Relaxed structures: Pm-3m RuAl(100) on P-421m BaTe3(100)

12 cells of RuAl(100) on 3 of BaTe3(100), with [010] along [01-1]; the film is strained by +2.5% and −3.0% in the plane and +0.5% along its normal. The learned potential PET-MAD placed the film on the substrate, for up to three pairs of terminations. DFT then relaxed up to 6 Å on each side of the interface, with the rest of the substrate held and the rest of the film rigid, and the same atoms of each slab alone.

The interface (48 Al, 18 Ba, 48 Ru and 54 Te atoms), relaxed in r2SCAN+rVV10:
168
Lattice="4.4264 7.9709 0 -8.8528 7.9709 0 0 0 50.4" pbc="T T F"
Te -6.674 9.953 7.635
Te -2.248 9.953 7.635
Te 2.178 9.953 7.635
Te -4.922 8.311 9.073
Te -0.496 8.311 9.073
Te 3.931 8.311 9.073
Ba 0.004 3.974 9.635
Ba -4.422 11.945 9.635
Ba 0.004 11.945 9.635
Te -6.599 6.573 10.695
Te -2.173 6.573 10.695
Te 2.253 6.573 10.695
Te -2.204 2.357 11.761
Te -6.63 10.328 11.761
Te -2.204 10.328 11.761
Ba 0 0 13.31
Te -3.889 3.985 13.31
Te 0.537 3.985 13.31
Ba -4.426 7.971 13.31
Ba 0 7.971 13.31
Te -3.889 11.956 13.31
Te -2.229 5.586 14.911
Te 2.197 5.586 14.911
Te -2.229 13.557 14.911
Te -6.624 9.572 15.695
Te -2.197 9.572 15.695
Te 2.229 9.572 15.695
Ba -4.426 3.985 17.296
Ba 0 3.985 17.296
Te -4.964 7.971 17.296
Te -0.537 7.971 17.296
Te 3.889 7.971 17.296
Ba -4.426 11.956 17.296
Te -6.624 6.37 18.897
Te -2.197 6.37 18.897
Te 2.229 6.37 18.897
Te -2.229 2.385 19.681
Te -6.655 10.356 19.681
Te -2.229 10.356 19.681
Ba 0 0 21.281
Te -3.889 3.985 21.281
Te 0.537 3.985 21.281
Ba -4.426 7.971 21.281
Ba 0 7.971 21.281
Te -3.889 11.956 21.281
Te -2.229 5.586 22.882
Te 2.197 5.586 22.882
Te -2.229 13.557 22.882
Te -6.624 9.572 23.666
Te -2.197 9.572 23.666
Te 2.229 9.572 23.666
Ba -4.426 3.985 25.267
Ba 0 3.985 25.267
Te -4.964 7.971 25.267
Te -0.537 7.971 25.267
Te 3.889 7.971 25.267
Ba -4.426 11.956 25.267
Te -6.589 6.406 26.941
Te -2.171 6.355 26.909
Te 2.394 6.245 26.95
Te -2.155 10.75 27.722
Te -2.33 2.889 27.921
Te -6.831 11.079 28.084
Ba -4.572 8.728 28.602
Ba 0.092 8.259 28.656
Ba -0.09 0.585 28.909
Te -3.652 12.013 30.776
Te -1.252 3.942 30.908
Te 2.429 5.806 30.939
Te -0.553 10.884 30.902
Te -6.443 7.086 30.961
Te -2.37 7.935 31.009
Ru -4.157 14.17 32.339
Ru -2.851 10.145 32.373
Ru -1.581 12.828 32.352
Ru -0.728 1.954 32.533
Ru 0.637 4.883 32.544
Ru -4.446 7.545 32.534
Ru 2.138 7.869 32.506
Ru -0.226 8.742 32.458
Ru -5.6 11.544 32.459
Ru -3.237 3.596 32.594
Ru -1.856 6.035 32.612
Ru -7.205 8.984 32.58
Al -4.989 9.541 33.907
Al -3.534 12.191 33.899
Al -3.946 5.545 33.962
Al 2.741 5.57 33.982
Al -6.522 6.859 33.992
Al -2.369 8.18 34.034
Al -0.951 10.81 33.964
Al 1.272 2.976 34.053
Al 0.145 6.81 34.061
Al 4.229 8.066 34.098
Al -1.268 4.106 34.163
Al 1.639 9.647 34.156
Ru -2.977 10.196 35.448
Ru -3.38 3.578 35.54
Ru 0.733 4.88 35.537
Ru -1.884 6.186 35.517
Ru -4.46 7.539 35.473
Ru 2.177 7.532 35.49
Ru -7.014 8.864 35.477
Ru -0.389 8.851 35.493
Ru -5.521 11.525 35.462
Ru -1.511 12.824 35.457
Ru -4.073 14.117 35.491
Ru -0.716 2.165 35.551
Al -0.195 0.182 37.004
Al 1.307 2.877 37.004
Al -1.314 4.198 37.005
Al 2.756 5.534 36.991
Al -3.915 5.557 37
Al -6.469 6.859 36.981
Al 0.154 6.869 37.003
Al -2.426 8.2 36.98
Al -4.994 9.525 36.98
Al 1.636 9.522 37.003
Al -0.966 10.839 36.993
Al -3.514 12.159 36.999
Ru -0.757 2.211 38.482
Ru -3.339 3.539 38.482
Ru 0.718 4.868 38.482
Ru -1.864 6.196 38.482
Ru -4.446 7.525 38.482
Ru 2.194 7.525 38.482
Ru -7.028 8.853 38.482
Ru -0.388 8.853 38.482
Ru -2.97 10.182 38.482
Ru -5.552 11.51 38.482
Ru -1.495 12.839 38.482
Ru -4.077 14.167 38.482
Al -0.203 0.218 39.937
Al 1.273 2.875 39.937
Al -1.31 4.204 39.937
Al -3.892 5.532 39.937
Al 2.748 5.532 39.937
Al -6.474 6.861 39.937
Al 0.166 6.861 39.937
Al -2.416 8.189 39.937
Al -4.998 9.518 39.937
Al 1.641 9.518 39.937
Al -0.941 10.846 39.937
Al -3.523 12.174 39.937
Ru -0.757 2.21 41.493
Ru -3.339 3.538 41.493
Ru 0.719 4.867 41.493
Ru -1.864 6.195 41.493
Ru -4.446 7.524 41.493
Ru 2.194 7.524 41.493
Ru -7.028 8.852 41.493
Ru -0.388 8.852 41.493
Ru -2.97 10.181 41.493
Ru -5.552 11.509 41.493
Ru -1.495 12.838 41.493
Ru -4.077 14.166 41.493
Al -0.203 0.221 42.769
Al 1.273 2.878 42.769
Al -1.31 4.206 42.769
Al -3.892 5.535 42.769
Al 2.748 5.535 42.769
Al -6.474 6.863 42.769
Al 0.166 6.863 42.769
Al -2.416 8.192 42.769
Al -4.998 9.52 42.769
Al 1.641 9.52 42.769
Al -0.941 10.848 42.769
Al -3.523 12.177 42.769

The strained slab of Pm-3m RuAl(100) alone (48 Al and 48 Ru atoms), relaxed in r2SCAN+rVV10:
96
Lattice="4.4264 7.9709 0 -8.8528 7.9709 0 0 0 24" pbc="T T F"
Ru 0.635 4.607 6.946
Ru 2.413 7.803 6.918
Ru -0.552 8.618 6.927
Ru -2.748 10.267 6.941
Ru -4.31 14.105 6.94
Ru -0.909 2.207 7.004
Ru -3.289 3.737 6.961
Ru -1.691 6.272 6.993
Ru -4.556 7.64 6.959
Ru -6.895 8.738 6.95
Ru -5.665 11.746 6.954
Ru -1.334 12.583 6.954
Al -6.526 6.702 8.276
Al -4.93 9.676 8.286
Al -0.094 0.221 8.417
Al 1.278 2.769 8.394
Al -3.854 5.646 8.378
Al 2.684 5.605 8.436
Al 0.298 6.825 8.374
Al -2.501 8.214 8.412
Al 1.531 9.552 8.394
Al -3.516 12.181 8.371
Al -1.318 4.227 8.461
Al -0.878 10.755 8.453
Ru 0.724 4.832 9.847
Ru -4.504 7.572 9.82
Ru -6.949 8.808 9.824
Ru -5.556 11.537 9.842
Ru -1.465 12.819 9.832
Ru -0.769 2.197 9.852
Ru -3.335 3.581 9.853
Ru -1.835 6.235 9.856
Ru 2.227 7.58 9.852
Ru -0.4 8.798 9.862
Ru -2.961 10.208 9.861
Ru -4.074 14.15 9.852
Al -0.169 0.222 11.349
Al 1.28 2.851 11.34
Al -3.882 5.566 11.341
Al -1.303 4.21 11.356
Al 2.75 5.545 11.353
Al -6.475 6.835 11.362
Al 0.198 6.849 11.357
Al -2.437 8.195 11.353
Al -4.984 9.545 11.366
Al 1.631 9.533 11.357
Al -0.928 10.839 11.355
Al -3.513 12.182 11.357
Ru -0.748 2.215 12.826
Ru -3.33 3.543 12.826
Ru 0.727 4.871 12.826
Ru -1.855 6.2 12.826
Ru -4.437 7.528 12.826
Ru 2.203 7.528 12.826
Ru -7.019 8.857 12.826
Ru -0.379 8.857 12.826
Ru -2.962 10.185 12.826
Ru -5.544 11.514 12.826
Ru -1.486 12.842 12.826
Ru -4.068 14.171 12.826
Al -0.194 0.222 14.281
Al 1.281 2.879 14.281
Al -1.301 4.207 14.281
Al -3.883 5.536 14.281
Al 2.757 5.536 14.281
Al -6.465 6.864 14.281
Al 0.175 6.864 14.281
Al -2.408 8.193 14.281
Al -4.989 9.521 14.281
Al 1.65 9.521 14.281
Al -0.932 10.85 14.281
Al -3.514 12.178 14.281
Ru -0.748 2.214 15.838
Ru -3.33 3.542 15.838
Ru 0.727 4.871 15.838
Ru -1.855 6.199 15.838
Ru -4.437 7.528 15.838
Ru 2.203 7.528 15.838
Ru -7.019 8.856 15.838
Ru -0.379 8.856 15.838
Ru -2.961 10.185 15.838
Ru -5.544 11.513 15.838
Ru -1.486 12.841 15.838
Ru -4.068 14.17 15.838
Al -0.194 0.224 17.113
Al 1.281 2.881 17.113
Al -1.301 4.21 17.113
Al -3.883 5.538 17.113
Al 2.757 5.538 17.113
Al -6.465 6.867 17.113
Al 0.175 6.867 17.113
Al -2.407 8.195 17.113
Al -4.989 9.524 17.113
Al 1.65 9.524 17.113
Al -0.932 10.852 17.113
Al -3.514 12.181 17.113
